Relaxed structures: Fm-3m Ni(100) on Fm-3m PaN(100)

2 cells of Ni(100) on 1 of PaN(100), with [010] along [011]; the film is strained by +0.6% and +0.6% in the plane and −0.7% along its normal. The learned potential PET-MAD placed the film on the substrate, for up to three pairs of terminations. DFT then relaxed up to 6 Å on each side of the interface, with the rest of the substrate held and the rest of the film rigid, and the same atoms of each slab alone.

The interface (N5Ni14Pa5), relaxed in r2SCAN+rVV10:
24
Lattice="3.4898 0 0 0 3.4898 0 0 0 35.84" pbc="T T F"
N 1.714 1.745 6.642
Pa 3.482 3.482 6.719
N 3.479 3.489 9.01
Pa 1.743 1.738 9.101
Pa 0 0 11.552
N 1.745 1.745 11.552
Pa 1.752 1.742 14.002
N 0.004 3.489 14.147
N 1.761 1.731 16.166
Pa 0.006 3.487 16.719
Ni 0.163 1.567 18.898
Ni 1.901 3.303 18.898
Ni 1.905 1.562 20.6
Ni 0.156 3.311 20.625
Ni 0.16 1.562 22.322
Ni 1.904 3.306 22.322
Ni 1.905 1.561 24.041
Ni 0.16 3.306 24.041
Ni 0.16 1.561 25.764
Ni 1.905 3.306 25.764
Ni 1.905 1.561 27.487
Ni 0.16 3.306 27.487
Ni 0.16 1.561 29.21
Ni 1.905 3.306 29.21

The strained slab of Fm-3m Ni(100) alone (Ni14), relaxed in r2SCAN+rVV10:
14
Lattice="3.4898 0 0 0 3.4898 0 0 0 24" pbc="T T F"
Ni 0.165 1.558 6.876
Ni 1.91 3.303 6.876
Ni 1.91 1.559 8.533
Ni 0.165 3.303 8.533
Ni 0.165 1.559 10.274
Ni 1.91 3.304 10.274
Ni 1.91 1.559 12
Ni 0.165 3.303 12
Ni 0.165 1.559 13.723
Ni 1.91 3.303 13.723
Ni 1.91 1.559 15.446
Ni 0.165 3.303 15.446
Ni 0.165 1.559 17.169
Ni 1.91 3.303 17.169
